Relaxed structures: monolayer PtS2 on Ca2N

The learned potential PET-MAD placed the sheet on the contact. DFT then relaxed the sheet and the contact's outer planes.

The sheet on a slab of the contact (Ca4N2PtS2), relaxed in r2SCAN+rVV10:
9
Lattice="3.5233 0 0 -1.7616 3.0513 0 0 0 27.6728" pbc="T T F"
Ca 0 0 6.995
N 1.762 1.017 8.207
Ca 0 2.034 9.516
Ca 1.813 0.924 13.431
N 0.052 1.941 14.635
Ca 1.813 2.957 15.938
S 1.813 0.92 18.073
Pt 1.813 2.954 19.409
S 0.052 1.937 20.662

The sheet on a slab of the contact (Ca48N24Pt13S26), relaxed in r2SCAN+rVV10:
111
Lattice="-3.5233 12.205 0 -8.8082 -9.1538 0 0 0 27.786" pbc="T T F"
Ca -7.927 -5.594 6.967
Ca -4.404 -4.577 6.967
Ca -7.047 -2.034 6.967
Ca -3.523 -1.017 6.967
Ca 0 0 6.967
Ca -9.689 0.509 6.967
Ca -6.166 1.526 6.967
Ca -2.643 2.543 6.967
Ca -8.808 4.068 6.967
Ca -5.285 5.085 6.967
Ca -1.762 6.103 6.967
Ca -4.404 8.645 6.967
N -7.34 -7.628 8.112
N -6.459 -4.068 8.112
N -2.936 -3.051 8.112
N -9.102 -1.526 8.112
N -5.579 -0.508 8.112
N -2.055 0.509 8.112
N -8.221 2.034 8.112
N -4.698 3.051 8.112
N -1.174 4.068 8.112
N -7.34 5.594 8.112
N -3.817 6.611 8.112
N -2.936 10.171 8.112
Ca -5.872 -6.102 9.43
Ca -8.515 -3.56 9.43
Ca -4.991 -2.543 9.43
Ca -1.468 -1.526 9.43
Ca -7.634 0 9.43
Ca -4.111 1.017 9.43
Ca -0.587 2.034 9.43
Ca -10.276 2.543 9.43
Ca -6.753 3.56 9.43
Ca -3.23 4.577 9.43
Ca -5.872 7.12 9.43
Ca -2.349 8.137 9.43
Ca -5.593 -0.487 13.206
Ca -2.015 0.574 13.209
Ca -4.724 3.14 13.207
Ca -9.928 -4.996 13.29
Ca -9.104 -1.476 13.267
Ca -11.736 1.08 13.268
Ca -8.277 2.126 13.289
Ca -3.824 6.676 13.267
Ca -6.46 9.149 13.289
Ca -7.318 -7.522 13.388
Ca -6.43 -4.051 13.387
Ca -7.391 5.649 13.387
N -1.454 -1.476 14.442
N -11.158 -0.958 14.443
N -7.65 0.052 14.438
N -4.111 1.076 14.401
N -3.228 4.652 14.441
N -8.521 -3.475 14.514
N -4.958 -2.472 14.479
N -0.613 2.119 14.484
N -10.295 2.585 14.514
N -6.762 3.585 14.482
N -5.847 7.171 14.512
N -5.871 -6.043 14.658
Ca -3.482 -0.945 15.575
Ca -6.177 1.541 15.576
Ca -2.676 2.631 15.576
Ca -8.805 -9.049 15.706
Ca -7.011 -1.998 15.702
Ca -9.692 0.534 15.726
Ca -5.322 5.124 15.703
Ca -1.791 6.182 15.726
Ca -4.371 8.72 15.726
Ca -7.917 -5.462 15.936
Ca -8.872 4.101 15.934
Ca -7.868 7.643 15.936
S -7.646 -7.586 17.852
S -6.313 -3.719 17.854
S -7.163 5.398 17.856
S -11.147 -0.95 18
S -9.438 -3.984 18.217
S -7.669 -0.813 18.194
S -9.374 2.047 18.217
S -5.848 2.129 18.248
S -3.96 5.125 18.192
S -5.824 8.241 18.218
S -4.197 11.147 18.198
S -4.129 -0.953 18.251
S -2.321 2.077 18.25
Pt -7.649 -5.02 19.265
Pt -9.373 4.117 19.263
Pt -7.612 7.206 19.27
Pt -9.403 -1.916 19.43
Pt -5.955 -1.917 19.428
Pt -11.181 1.044 19.431
Pt -0.574 0.978 19.429
Pt -5.776 4.192 19.424
Pt -4.049 7.178 19.43
Pt -2.395 -1.996 19.524
Pt -7.62 1.147 19.521
Pt -4.1 1.085 19.522
Pt -2.288 4.103 19.52
S -5.865 -6.035 20.332
S -9.22 -6.119 20.611
S -4.258 -3.087 20.613
S -7.635 3.306 20.611
S -9.411 0.083 20.705
S -2.312 6.184 20.705
S -4.101 9.19 20.706
S -5.853 0.062 20.771
S -2.338 0.079 20.774
S -4.113 3.117 20.77
S -7.688 -2.564 20.88
S -11.476 2.854 20.881
S -5.476 6.02 20.874
